Relaxed structures: amorphous Ni54Si27Zr19

A learned potential made each cell by melting and quenching, and DFT then relaxed it at 0 K.

A cell of the glass, with its volume free (Ni54Si27Zr19), relaxed in r2SCAN:
100
Lattice="10.9803 0 0 0 10.9803 0 0 0 10.9803" pbc="T T T"
Ni 7.356 1.316 0.128
Zr 2.891 5.957 0.064
Ni 4.399 8.242 0.141
Ni 5.56 5.996 0.173
Ni 2.81 1.456 0.256
Ni 2.147 8.821 0.449
Ni 9.742 8.951 0.386
Zr 7.184 7.911 0.687
Ni 9.726 1.691 0.795
Si 8.07 3.288 0.882
Si 3.845 10.464 0.867
Si 8.574 10.723 0.989
Ni 6.207 10.213 1.131
Ni 2.193 3.643 1.169
Ni 9.479 6.775 1.411
Ni 0.738 5.668 1.524
Si 0.388 8.195 1.714
Si 0.817 1.827 1.837
Ni 7.279 5.166 1.932
Ni 6.15 2.416 1.958
Ni 4.652 4.618 2.048
Ni 1.927 10.778 2.039
Ni 9.658 4.513 2.105
Si 4.75 6.943 2.093
Ni 2.412 7.248 2.322
Ni 3.987 9.118 2.538
Ni 8.315 9.21 2.588
Zr 3.579 2.186 2.848
Si 2.517 4.983 3.017
Zr 10.366 10.703 3.033
Ni 6.156 8.463 3.148
Zr 6.462 0.344 3.435
Zr 9.088 2.549 3.374
Ni 0.709 3.58 3.407
Si 8.159 6.994 3.392
Si 6.254 3.771 3.7
Ni 1.19 8.936 3.75
Ni 6.023 6.082 3.823
Zr 10.971 6.333 3.799
Si 2.989 10.462 3.961
Ni 1.388 1.209 4.137
Ni 4.205 4.49 4.502
Ni 8.226 4.884 4.523
Ni 9.709 8.539 4.5
Zr 3.352 7.205 4.673
Ni 7.543 9.552 4.895
Ni 4.838 9.662 5.066
Si 8.756 0.649 5.252
Si 6.073 7.775 5.296
Ni 7.25 2.556 5.365
Si 10.375 4.279 5.36
Ni 3.671 0.891 5.559
Ni 10.962 10.448 5.615
Si 4.942 2.691 5.728
Zr 2.149 3.67 5.823
Ni 10.548 2.047 5.861
Si 0.549 8.166 5.862
Ni 2.316 9.529 5.876
Zr 8.901 6.809 6.32
Si 1.548 1.008 6.402
Zr 5.713 5.367 6.451
Ni 0.799 6.028 6.482
Zr 6.31 0.319 6.618
Si 9.031 9.599 6.632
Si 8.189 3.995 6.821
Si 3.084 5.99 7.119
Ni 4.431 7.945 7.064
Ni 6.943 8.702 7.082
Si 3.829 10.153 7.3
Ni 8.496 1.819 7.433
Ni 6.145 3.045 7.688
Ni 10.374 3.986 7.651
Ni 10.291 0.234 7.853
Ni 10.624 8.637 8.073
Ni 1.544 10.52 8.05
Ni 1.061 2.293 8.185
Zr 3.796 1.666 8.307
Ni 3.999 4.378 8.498
Ni 8.571 5.439 8.468
Si 10.688 6.348 8.467
Ni 1.614 5.187 8.665
Zr 2.206 8.136 8.701
Si 7.156 7.332 8.77
Si 6.603 1.325 9.045
Ni 6.27 5.132 8.969
Si 4.753 6.826 9.112
Si 9.911 1.959 9.264
Zr 5.48 9.62 9.289
Zr 8.424 10.116 9.254
Ni 8.005 3.261 9.525
Ni 3.144 10.457 9.749
Si 2.432 3.443 9.855
Ni 9.108 7.276 9.881
Ni 0.489 7.191 10.485
Zr 0.456 10.666 10.488
Ni 0.722 2.28 10.574
Zr 10.46 4.507 10.604
Zr 5.23 3.423 10.735
Si 7.806 5.409 10.676
Ni 5.093 0.913 10.766

A cell of the glass, with its volume free (Ni54Si27Zr19), relaxed in r2SCAN:
100
Lattice="10.9524 0 0 0 10.9524 0 0 0 10.9524" pbc="T T T"
Ni 10.636 4.906 0.249
Zr 0.342 2.482 0.32
Ni 2.014 10.037 0.301
Ni 6.679 6.087 0.538
Si 6.603 3.702 0.693
Si 6.831 10.156 0.721
Ni 5.208 1.79 0.787
Si 3.344 3.191 0.851
Si 7.96 7.891 0.856
Ni 2.492 7.697 1.192
Ni 0.09 10.895 1.289
Zr 8.348 1.446 1.391
Si 2.386 0.914 1.547
Ni 9.137 6.18 1.498
Ni 8.948 3.825 1.771
Ni 8.79 9.816 1.8
Ni 0.367 6.623 1.948
Zr 4.193 9.702 1.912
Ni 4.897 7.05 2.058
Ni 4.91 4.271 2.246
Zr 2.609 5.429 2.461
Si 1.129 8.894 2.515
Ni 6.286 0.268 2.62
Si 0.044 4.268 2.59
Ni 6.734 8.613 2.626
Ni 1.968 2.902 2.735
Ni 10.628 1.93 2.835
Ni 6.771 2.772 2.855
Zr 7.154 5.575 2.9
Si 10.265 10.626 3.316
Zr 4.346 1.741 3.404
Zr 9.457 7.965 3.481
Ni 1.617 0.417 3.614
Ni 3.199 8.014 3.647
Ni 9.715 5.525 3.948
Ni 1.039 7.055 4.204
Ni 4.962 5.975 4.268
Zr 8.898 3.022 4.45
Ni 5.171 9.457 4.393
Zr 7.719 10.439 4.45
Ni 3.488 3.874 4.618
Si 1.09 2.345 4.791
Si 5.849 3.862 4.776
Ni 0.983 4.645 4.767
Si 6.5 7.634 4.804
Ni 0.689 9.393 4.82
Si 2.983 9.977 4.899
Ni 10.293 0.897 5.116
Ni 6.769 1.777 5.139
Si 2.916 6.041 5.073
Ni 7.428 5.444 5.417
Ni 3.009 1.261 5.588
Si 5.177 0.354 5.655
Si 10.646 6.514 5.878
Ni 4.178 7.834 5.917
Ni 8.527 7.546 5.993
Si 9.642 9.623 6.118
Ni 9.609 4.612 6.33
Ni 4.782 2.774 6.522
Ni 8.546 0.736 6.725
Ni 1.783 6.508 6.814
Zr 0.94 0.186 6.943
Zr 2.234 3.606 6.927
Si 10.31 2.557 7.046
Zr 5.227 5.619 7.015
Si 2.419 8.644 7.153
Zr 6.653 9.066 7.25
Ni 4.12 10.094 7.154
Ni 0.173 8.291 7.278
Zr 7.566 3.212 7.44
Ni 6.005 0.976 7.651
Ni 7.95 5.909 7.759
Si 3.397 1.228 7.906
Si 9.145 7.778 8.312
Ni 9.694 10.022 8.377
Si 2.919 5.622 8.541
Ni 4.414 7.818 8.48
Zr 10.873 5.364 8.573
Ni 1.082 2.138 8.703
Si 7.787 0.251 8.822
Ni 2.41 10.142 8.917
Ni 9.554 1.809 9.088
Zr 4.702 3.197 9.232
Si 6.534 6.985 9.21
Ni 1.876 7.598 9.18
Ni 6.797 4.693 9.531
Zr 5.043 10.828 9.733
Si 0.386 0.101 9.78
Ni 7.806 9.005 9.768
Ni 7.096 2.123 9.918
Ni 2.126 4.097 10.067
Ni 8.749 6.336 10.079
Si 8.862 3.759 10.215
Ni 2.89 1.469 10.282
Si 3.5 8.642 10.378
Ni 9.18 10.838 10.602
Zr 4.289 5.943 10.795
Si 1.452 6.154 10.843
Zr 10.634 8.412 10.784
Ni 5.687 8.337 10.908

A cell of the glass, with its volume free (Ni54Si27Zr19), relaxed in r2SCAN:
100
Lattice="10.9415 0 0 0 10.9415 0 0 0 10.9415" pbc="T T T"
Si 4.919 7.75 0.135
Ni 8.849 1.23 0.403
Ni 8.081 3.75 0.421
Ni 10.454 4.795 0.479
Zr 2.288 9.066 0.478
Zr 4.559 0.552 0.739
Zr 10.397 7.406 0.739
Ni 4.347 3.05 0.763
Zr 5.881 5.011 0.909
Ni 7.012 7.416 1.013
Zr 8.058 9.822 1.117
Si 6.841 1.991 1.364
Si 0.111 0.62 1.475
Ni 1.794 6.192 1.547
Ni 5.479 9.348 1.562
Si 2.506 2.018 1.988
Ni 8.651 5.671 2.041
Si 3.415 4.671 2.195
Ni 10.593 9.512 2.198
Zr 9.604 2.998 2.344
Ni 1.292 3.871 2.429
Ni 2.185 10.76 2.428
Zr 4.139 7.422 2.702
Si 10.828 5.489 2.78
Ni 7.199 3.81 2.913
Si 1.233 7.951 2.886
Ni 6.568 0.29 3.096
Ni 9.184 0.5 3.072
Si 6.877 6.529 3.16
Si 4.428 10.398 3.376
Ni 0.76 1.71 3.469
Zr 4.906 2.389 3.529
Ni 10.061 7.396 3.536
Ni 5.117 5.184 3.58
Ni 6.626 8.778 3.589
Si 8.807 9.24 3.779
Ni 2.724 9.021 4.152
Si 7.57 1.958 4.344
Ni 2.63 3.079 4.347
Si 8.74 5.031 4.299
Ni 10.807 3.894 4.572
Zr 0.361 10.272 4.574
Zr 2.144 5.547 4.699
Ni 2.816 0.597 4.825
Si 9.925 1.636 4.921
Ni 8.137 7.229 4.986
Ni 6.821 4.033 5.224
Ni 0.9 7.717 5.154
Ni 4.821 9.197 5.219
Ni 5.343 0.552 5.452
Si 4.517 4.351 5.547
Zr 5.64 6.951 5.712
Ni 10.167 6.01 5.798
Ni 0.989 2.261 5.968
Zr 7.821 10.527 5.963
Si 2.991 7.99 6.137
Si 9.846 8.414 6.111
Si 6.462 2.114 6.733
Zr 9.006 3.182 6.827
Si 0.574 4.359 6.845
Si 7.777 5.654 6.791
Si 1.593 0.352 6.89
Ni 10.284 0.522 6.91
Zr 3.596 2.229 6.925
Ni 3.475 10.163 6.955
Ni 3.826 5.881 7.143
Ni 0.993 9.06 7.107
Ni 1.419 6.534 7.239
Ni 7.853 7.999 7.294
Ni 5.89 4.347 7.447
Ni 5.504 8.966 7.46
Ni 5.545 0.445 8.085
Ni 9.615 9.53 8.248
Ni 8.128 0.923 8.323
Ni 2.213 4.502 8.373
Zr 9.903 6.449 8.37
Ni 1.177 2.041 8.525
Si 7.264 9.689 8.735
Zr 3.23 7.824 8.809
Ni 7.984 4.66 8.946
Zr 6.274 6.705 8.976
Ni 1.349 10.499 9.011
Ni 10.777 4.152 9.056
Si 10.259 0.726 9.187
Si 4.34 4.588 9.175
Si 3.529 10.922 9.158
Si 0.487 8.471 9.324
Ni 3.619 2.279 9.472
Zr 6.296 2.606 9.535
Si 9.087 2.79 9.598
Ni 1.22 6.389 9.943
Ni 5.195 9.529 9.864
Ni 8.538 8.196 9.953
Ni 6.812 0.271 10.385
Si 8.346 5.982 10.72
Ni 10.467 10.044 10.735
Ni 0.008 2.281 10.829
Zr 1.973 3.896 10.765
Ni 3.567 6.044 10.844
Ni 2.037 0.899 10.913

A cell of the glass, with its volume free (Ni54Si27Zr19), relaxed in r2SCAN:
100
Lattice="10.9605 0 0 0 10.9605 0 0 0 10.9605" pbc="T T T"
Si 8.976 2.729 0.037
Ni 7.41 1.044 0.163
Zr 5.023 10.659 0.152
Ni 6.837 3.613 0.398
Zr 9.184 5.443 0.357
Ni 6.479 6.132 0.385
Ni 8.002 8.02 0.527
Ni 4.604 2.318 0.634
Ni 1.276 8.413 0.563
Zr 4.175 4.867 0.944
Ni 1.212 5.261 1.124
Zr 1.282 0.234 1.338
Ni 5.742 8.404 1.341
Ni 9.879 9.559 1.581
Si 7.348 10.061 1.551
Ni 2.434 2.793 1.848
Ni 10.379 7.19 1.798
Ni 3.309 9.667 1.885
Si 9.429 0.786 2.055
Ni 8.464 3.721 2.319
Si 3.892 0.955 2.429
Zr 2.862 7.239 2.38
Zr 6.638 1.674 2.502
Si 6.388 4.474 2.484
Zr 10.899 3.083 2.561
Si 5.58 6.741 2.777
Ni 4.537 3.132 3.034
Zr 8.093 7.839 3.076
Si 2.252 4.669 3.199
Si 9.59 5.455 3.245
Ni 0.97 8.925 3.177
Ni 8.28 10.472 3.538
Ni 0.674 6.37 3.576
Zr 5.393 9.784 3.745
Ni 0.188 0.446 3.776
Ni 8.921 1.891 3.996
Si 2.496 10.41 3.985
Ni 7.434 5.613 4.165
Si 10.041 9.252 4.425
Zr 2.45 2.272 4.583
Ni 6.883 3.234 4.643
Ni 4.872 1.283 4.73
Ni 0.337 4.34 4.74
Zr 4.621 5.034 4.682
Ni 3.107 8.265 4.862
Ni 5.949 7.388 5.009
Si 7.219 0.766 5.08
Ni 9.588 7.018 5.13
Si 10.69 2.121 5.415
Si 0.937 7.643 5.372
Ni 2.276 5.599 5.505
Ni 7.803 9.142 5.534
Ni 9.565 0.059 5.722
Ni 0.944 9.913 5.668
Zr 9.063 4.478 5.975
Ni 3.336 10.491 6.182
Ni 6.488 5.131 6.399
Si 4.825 8.754 6.355
Ni 8.512 2.149 6.496
Ni 5.774 10.767 6.498
Si 7.706 7.052 6.628
Ni 1.542 1.365 6.75
Si 0.988 3.912 6.815
Zr 5.892 2.541 6.904
Ni 3.239 3.333 6.857
Ni 0.284 6.12 6.92
Si 7.979 0.015 7.345
Zr 9.96 8.657 7.408
Si 4.467 5.105 7.553
Ni 5.602 7.073 7.647
Zr 2.555 7.765 7.678
Si 1.477 10.29 7.797
Ni 6.933 9.045 7.895
Zr 10.372 1.236 8.202
Zr 3.646 1.097 8.382
Ni 2.309 5.3 8.355
Si 9.604 5.933 8.454
Ni 4.472 9.416 8.594
Ni 1.511 2.951 8.69
Ni 6.185 0.274 8.814
Ni 7.997 1.953 8.901
Zr 7.064 4.71 8.923
Ni 9.728 3.736 8.966
Ni 7.961 7.243 9.175
Ni 4.165 3.65 9.31
Ni 0.516 6.986 9.333
Ni 4.433 6.171 9.588
Ni 0.173 9.714 9.594
Ni 1.473 0.777 9.745
Si 5.88 2.255 9.771
Si 0.652 4.761 9.833
Si 5.916 7.978 9.894
Zr 8.348 10.023 9.893
Si 2.532 9.761 10.052
Si 2.379 6.486 10.507
Si 2.604 2.54 10.62
Si 10.074 8.069 10.653
Ni 10.034 0.73 10.871
Ni 3.801 8.162 10.873
Ni 0.378 2.874 10.954

A cell of the glass, with its volume free (Ni54Si27Zr19), relaxed in r2SCAN:
100
Lattice="10.9432 0 0 0 10.9432 0 0 0 10.9432" pbc="T T T"
Si 1.15 2.015 0.032
Ni 10.334 6.015 0.088
Zr 8.002 7.549 0.138
Ni 10.308 3.55 0.199
Si 1.284 4.699 0.245
Zr 3.99 5.428 0.295
Zr 9.234 1.331 0.63
Si 3.701 0.986 0.937
Ni 7.213 3.026 0.898
Ni 6.095 0.836 1.144
Ni 6.525 5.484 1.132
Ni 1.469 6.807 1.195
Ni 4.392 9.736 1.207
Si 8.698 4.88 1.284
Ni 9.808 9.701 1.304
Ni 2.621 3.255 1.408
Zr 1.375 10.368 1.679
Si 5.915 7.52 1.87
Si 10.203 7.562 1.879
Ni 3.557 7.555 2.107
Ni 0.564 2.164 2.2
Zr 7.571 9.782 2.518
Ni 9.308 3.103 2.557
Zr 4.963 3.243 2.636
Zr 0.109 5.003 2.812
Si 7.47 1.65 2.922
Si 2.897 5.341 2.868
Ni 2.779 1.334 3.036
Ni 7.388 4.258 3.146
Ni 9.641 0.695 3.156
Si 1.417 7.759 3.22
Ni 5.104 5.841 3.297
Zr 5.068 0.2 3.528
Ni 5.257 8.586 3.588
Ni 2.835 9.539 3.6
Si 10.27 9.571 3.73
Zr 7.819 6.763 3.806
Ni 1.993 3.523 3.998
Ni 10.367 7.302 4.218
Ni 0.913 0.291 4.259
Si 10.875 2.468 4.383
Si 3.561 7.436 4.52
Ni 6.35 2.359 4.781
Ni 8.672 2.636 4.825
Ni 7.605 0.238 4.934
Ni 3.937 2.215 5.021
Si 6.253 4.686 4.959
Ni 1.595 6.316 5
Ni 9.64 4.931 5.117
Si 2.929 0.165 5.268
Si 6.535 9.13 5.338
Ni 8.84 8.957 5.378
Ni 5.614 6.963 5.485
Zr 3.664 4.729 5.623
Ni 4.228 9.308 5.747
Si 0.822 4.417 5.863
Zr 1.24 8.92 5.92
Zr 10.013 0.46 6.126
Si 9.613 6.923 6.316
Zr 5.408 0.634 6.63
Ni 10.178 3.019 6.713
Ni 3.258 7.228 6.749
Zr 1.909 2.126 6.848
Ni 5.498 3.257 6.796
Ni 7.844 1.78 7.002
Ni 7.486 7.567 7.112
Zr 7.835 4.583 7.184
Si 7.786 10.168 7.27
Si 5.36 6.072 7.418
Ni 0.533 7.026 7.636
Ni 3.111 10.551 7.569
Ni 2.319 5.21 7.651
Ni 9.774 8.955 7.758
Zr 5.294 8.833 8.208
Si 0.844 10.522 8.265
Si 4.224 2.238 8.524
Ni 2.291 8.51 8.527
Zr 0.033 4.656 8.612
Ni 9.277 0.383 8.674
Ni 4.607 4.434 8.742
Si 9.071 6.726 8.73
Si 9.076 2.71 8.806
Ni 0.226 1.972 8.872
Ni 3.92 6.773 9.003
Ni 2.448 1.195 9.33
Ni 6.576 6.258 9.259
Zr 6.807 1.363 9.415
Ni 2.408 3.599 9.553
Ni 4.622 0.154 9.71
Ni 1.756 6.315 9.73
Ni 8.471 4.693 9.913
Zr 0.142 8.343 10.08
Si 6.297 4.202 10.165
Si 8.641 9.963 10.266
Ni 2.454 10.125 10.373
Ni 0.111 10.905 10.367
Ni 4.677 2.709 10.749
Ni 5.282 7.736 10.743
Si 3.002 8.065 10.816
Si 6.285 9.835 10.815

A cell of the glass, with its volume free (Ni54Si27Zr19), relaxed in r2SCAN:
100
Lattice="10.9627 0 0 0 10.9627 0 0 0 10.9627" pbc="T T T"
Si 6.239 0.507 0.497
Zr 4.77 9.146 0.657
Ni 0.031 4.694 0.789
Si 7.12 7.559 0.777
Ni 9.363 8.465 0.813
Si 1.607 0.745 0.879
Ni 7.594 3.24 1.086
Ni 8.783 6.138 1.146
Si 9.18 10.636 1.105
Ni 3.915 0.424 1.216
Ni 3.864 4.119 1.257
Ni 2.402 7.882 1.304
Ni 0.421 9.823 1.412
Ni 1.774 2.848 1.613
Zr 10.104 2.328 1.657
Si 2.094 5.533 1.683
Ni 7.23 9.628 1.717
Ni 7.652 0.989 2.282
Zr 6.282 5.253 2.313
Zr 10.95 7.125 2.301
Zr 5.322 2.195 2.392
Si 2.632 9.975 2.521
Ni 9.176 4.597 2.689
Ni 3.944 6.393 2.671
Ni 5.782 7.998 2.875
Ni 0.494 0.51 3.146
Ni 0.628 4.498 3.137
Ni 9.432 9.719 3.134
Ni 2.896 1.345 3.173
Si 7.772 3.019 3.457
Zr 8.21 7.564 3.673
Zr 3.219 4.042 3.753
Ni 1.004 9.042 3.788
Ni 4.73 10.558 3.788
Si 7.133 10.273 3.906
Si 0.968 2.516 3.986
Ni 8.995 1.066 4.3
Ni 1.696 6.423 4.272
Si 10.181 5.657 4.497
Zr 3.522 8.203 4.547
Ni 5.684 3.698 4.692
Ni 7.791 5.098 4.708
Ni 6.631 1.327 4.802
Ni 9.739 3.416 4.783
Si 5.904 6.482 4.841
Si 10.485 10.398 4.931
Si 4.404 1.742 4.955
Ni 6.136 8.748 5.289
Zr 2.134 0.122 5.369
Ni 3.913 5.661 5.503
Ni 10.926 1.53 5.675
Ni 8.519 9.622 5.706
Zr 10.872 7.865 5.911
Si 7.765 3.042 6.031
Zr 1.227 4.385 6.158
Ni 7.744 7.254 6.519
Ni 6.28 4.971 6.626
Zr 5.067 10.675 6.657
Si 4.123 3.829 6.762
Ni 2.255 6.881 6.779
Ni 3.321 1.71 6.993
Zr 9.198 5.206 7.036
Ni 5.88 2.326 7.065
Ni 10.746 10.569 7.142
Si 2.62 9.073 7.202
Ni 9.829 2.807 7.287
Zr 4.854 7.337 7.429
Zr 8.153 0.794 7.704
Si 0.963 1.77 7.731
Ni 6.938 9.191 7.706
Si 9.188 9.127 7.924
Si 0.538 6.299 8.18
Ni 2.492 3.379 8.448
Ni 0.621 8.623 8.434
Ni 2.076 10.882 8.382
Si 2.92 5.55 8.545
Si 6.921 6.003 8.464
Ni 7.89 3.718 8.771
Ni 5.15 4.354 8.79
Ni 4.144 9.639 8.977
Ni 0.03 4.319 9.222
Si 6.083 10.61 9.236
Ni 2.768 7.813 9.277
Ni 6.3 1.932 9.481
Si 9.788 2.354 9.474
Zr 9.273 7.052 9.616
Ni 6.214 7.879 9.662
Zr 3.807 1.451 9.843
Zr 10.636 10.723 9.803
Ni 7.983 9.689 10.042
Ni 1.061 2.096 10.096
Ni 1.434 6.208 10.442
Si 2.137 4.027 10.602
Ni 7.011 5.373 10.573
Ni 8.319 1.22 10.706
Si 9.067 4.355 10.708
Si 0.65 8.286 10.735
Ni 2.347 9.881 10.672
Zr 4.391 6.202 10.772
Si 5.611 3.604 10.907
